Relaxed surfaces of AlAuO2 (P63/mmc)

Miller indices refer to the conventional cell with roughly a = 2.9 Å, c = 12.2 Å. A slab's termination, or an adsorbate's site, needn't be the most stable one. Unless it was free, the lattice is the bulk crystal's, which may come from another functional.

A (10-10) slab (10 Al, 10 Au and 20 O atoms), relaxed in r2SCAN:
40
Lattice="2.9001 0 0 0 12.2237 0 0 0 25.9406" pbc="T T F"
Au 0 9.168 7.032
O 0 7.072 7.171
O 0 11.263 7.171
Al 1.45 6.335 7.991
Al 1.45 12 7.991
O 0 0.938 8.69
Au 0 3.056 8.656
O 0 5.174 8.69
Au 1.45 9.168 9.638
O 1.45 7.052 9.687
O 1.45 11.283 9.687
Al 0 0.033 10.462
Al 0 6.079 10.462
O 1.45 0.963 11.281
Au 1.45 3.056 11.258
O 1.45 5.149 11.281
O 0 7.041 12.136
Au 0 9.168 12.147
O 0 11.295 12.136
Al 1.45 0 12.97
Al 1.45 6.112 12.97
O 0 0.929 13.804
Au 0 3.056 13.794
O 0 5.183 13.804
O 1.45 7.075 14.659
Au 1.45 9.168 14.682
O 1.45 11.261 14.659
Al 0 6.145 15.478
Al 0 12.191 15.478
O 1.45 0.941 16.254
Au 1.45 3.056 16.303
O 1.45 5.171 16.254
O 0 7.05 17.251
Au 0 9.168 17.284
O 0 11.285 17.251
Al 1.45 0.223 17.949
Al 1.45 5.888 17.949
O 0 0.96 18.77
O 0 5.152 18.77
Au 0 3.056 18.909

A (20-21) slab (18 Al, 18 Au and 36 O atoms), relaxed in r2SCAN with the first 29 atoms held:
72
Lattice="2.9001 0 0 1.45 24.576 0 0 0 26.5038" pbc="T T F"
Al 2.9 11.646 10.969
O 1.45 4.543 11.081
Au 1.45 20.852 11.074
O 1.45 22.954 11.29
Al 2.9 17.726 11.594
O 1.45 12.498 11.899
O 2.9 6.333 12.107
Au 1.45 14.601 12.115
Al 2.9 23.806 12.219
Au 2.9 8.435 12.323
O 1.45 16.703 12.331
O 2.9 10.538 12.539
Al 1.45 5.31 12.843
O 2.9 0.082 13.148
Au 2.9 2.184 13.364
O 2.9 18.493 13.356
Al 1.45 11.39 13.468
O 2.9 4.287 13.58
Au 2.9 20.595 13.572
O 2.9 22.697 13.788
Al 1.45 17.469 14.092
O 2.9 12.242 14.397
O 1.45 6.076 14.605
Au 2.9 14.344 14.613
Al 1.45 23.549 14.717
Au 1.45 8.179 14.821
O 2.9 16.446 14.829
O 1.45 10.281 15.037
Al 2.9 5.053 15.342
O 2.9 6.982 7.209
Au 2.9 9.017 7.246
O 2.9 11.08 7.582
Al 1.45 6.069 7.98
Au 2.9 1.996 8.372
O 2.9 19.081 8.441
O 2.9 4.971 8.539
Al 1.45 11.73 8.481
Au 2.9 21.187 8.506
O 2.9 23.231 8.833
Al 1.45 18.239 9.163
O 2.9 12.789 9.308
Au 2.9 14.897 9.513
O 1.45 6.68 9.745
O 2.9 17.01 9.729
Al 1.45 23.969 9.685
Au 1.45 8.726 9.856
O 1.45 10.805 10.076
Al 2.9 5.556 10.315
O 1.45 0.336 10.652
Au 1.45 2.442 10.787
O 1.45 18.757 10.929
O 2.9 24.415 15.596
Au 1.45 1.927 15.852
O 1.45 4.019 16.02
Al 2.9 11.102 16.006
O 1.45 18.233 15.967
Au 1.45 20.334 16.181
O 1.45 22.443 16.385
Al 2.9 17.019 16.563
O 1.45 12.024 16.887
O 2.9 5.782 17.2
Au 1.45 14.104 17.202
Al 2.9 23.512 17.201
O 1.45 16.191 17.298
Au 2.9 7.899 17.361
O 2.9 9.934 17.49
Al 1.45 4.577 17.777
O 1.45 24.172 18.094
Au 2.9 1.656 18.447
O 2.9 3.739 18.513
Al 1.45 11.091 18.555
O 2.9 11.521 19.375

A (21-30) slab (22 Al, 22 Au and 44 O atoms), relaxed in r2SCAN:
88
Lattice="7.6729 0 0 0 12.2237 0 0 0 24.3457" pbc="T T F"
Au 0.655 9.168 7.046
O 0.679 7.025 7.144
O 0.679 11.311 7.144
Au 3.64 3.056 7.608
Al 2.099 0.021 7.696
O 3.592 0.958 7.675
O 3.592 5.154 7.675
Al 2.099 6.091 7.696
Au 5.523 9.168 7.982
O 5.559 7.111 8.091
O 5.559 11.225 8.091
Al 7.146 6.365 8.431
Al 7.146 11.97 8.431
O 0.962 0.96 8.729
Au 0.983 3.056 8.654
O 0.962 5.152 8.729
Au 2.78 9.168 8.983
O 2.753 7.07 9.065
O 2.753 11.266 9.065
Al 4.416 0.005 9.184
Al 4.416 6.107 9.184
O 6.029 0.937 9.538
Au 5.982 3.056 9.496
O 6.029 5.175 9.538
O 0.043 7.079 10.025
Au 0.037 9.168 9.993
O 0.043 11.256 10.025
Al 1.652 0.02 10.36
Al 1.652 6.092 10.36
O 3.281 0.95 10.571
Au 3.271 3.056 10.557
O 3.281 5.162 10.571
O 4.936 7.045 10.891
Au 4.947 9.168 10.896
O 4.936 11.291 10.891
Al 6.557 0.009 11.2
Al 6.557 6.103 11.2
O 0.532 0.947 11.55
Au 0.529 3.056 11.523
O 0.532 5.165 11.55
O 2.199 7.054 11.892
Au 2.215 9.168 11.901
O 2.199 11.282 11.892
Al 3.836 0 12.173
Al 3.836 6.112 12.173
Au 5.457 3.056 12.445
O 5.474 0.942 12.453
O 5.474 5.17 12.453
O 7.141 7.059 12.796
Au 7.144 9.168 12.822
O 7.141 11.276 12.796
Al 1.115 6.12 13.146
Al 1.115 12.215 13.146
Au 2.726 3.056 13.45
O 2.737 0.933 13.455
O 2.737 5.179 13.455
O 4.392 7.062 13.775
Au 4.402 9.168 13.788
O 4.392 11.274 13.775
Al 6.021 6.132 13.986
Al 6.021 12.204 13.986
O 7.63 0.967 14.321
O 7.63 5.144 14.321
Au 7.636 3.056 14.352
O 1.644 7.049 14.808
Au 1.691 9.168 14.849
O 1.644 11.287 14.808
Al 3.257 6.116 15.161
Al 3.257 12.219 15.161
O 4.92 0.958 15.28
O 4.92 5.154 15.28
Au 4.893 3.056 15.363
O 6.711 7.072 15.616
O 6.711 11.264 15.616
Au 6.69 9.168 15.691
Al 0.527 0.253 15.914
Al 0.527 5.858 15.914
O 2.114 0.999 16.254
O 2.114 5.113 16.254
Au 2.15 3.056 16.364
Al 5.574 6.133 16.649
Al 5.574 12.203 16.649
O 4.081 7.07 16.671
Au 4.033 9.168 16.738
O 4.081 11.266 16.671
O 6.994 0.913 17.202
O 6.994 5.199 17.202
Au 7.018 3.056 17.3

A (10-10) slab (14 Al, 14 Au and 28 O atoms), relaxed in r2SCAN with the first 18 atoms held:
56
Lattice="2.9001 0 0 0 12.2237 0 0 0 30.9637" pbc="T T F"
Al 1.45 0 12.97
Al 1.45 6.112 12.97
O 0 0.943 13.807
Au 0 3.056 13.807
O 0 5.169 13.807
O 1.45 7.054 14.645
Au 1.45 9.168 14.645
O 1.45 11.281 14.645
Al 0 0 15.482
Al 0 6.112 15.482
O 1.45 0.943 16.319
Au 1.45 3.056 16.319
O 1.45 5.169 16.319
O 0 7.054 17.156
Au 0 9.168 17.156
O 0 11.281 17.156
Al 1.45 0 17.993
Al 1.45 6.112 17.993
Au 0 9.168 7.032
O 0 7.073 7.17
O 0 11.262 7.17
Al 1.45 6.335 7.99
Al 1.45 12 7.99
O 0 0.939 8.688
Au 0 3.056 8.656
O 0 5.173 8.688
Au 1.45 9.168 9.635
O 1.45 7.052 9.686
O 1.45 11.284 9.686
Al 0 0.035 10.461
Al 0 6.077 10.461
O 1.45 0.965 11.282
Au 1.45 3.056 11.261
O 1.45 5.147 11.282
O 0 7.037 12.134
Au 0 9.168 12.137
O 0 11.298 12.134
O 0 0.926 18.83
Au 0 3.056 18.827
O 0 5.186 18.83
O 1.45 7.077 19.682
Au 1.45 9.168 19.702
O 1.45 11.259 19.682
Al 0 6.147 20.503
Al 0 12.188 20.503
O 1.45 0.94 21.278
Au 1.45 3.056 21.329
O 1.45 5.172 21.278
O 0 7.051 22.276
Au 0 9.168 22.308
O 0 11.285 22.276
Al 1.45 0.223 22.974
Al 1.45 5.889 22.974
O 0 0.962 23.794
O 0 5.15 23.794
Au 0 3.056 23.932
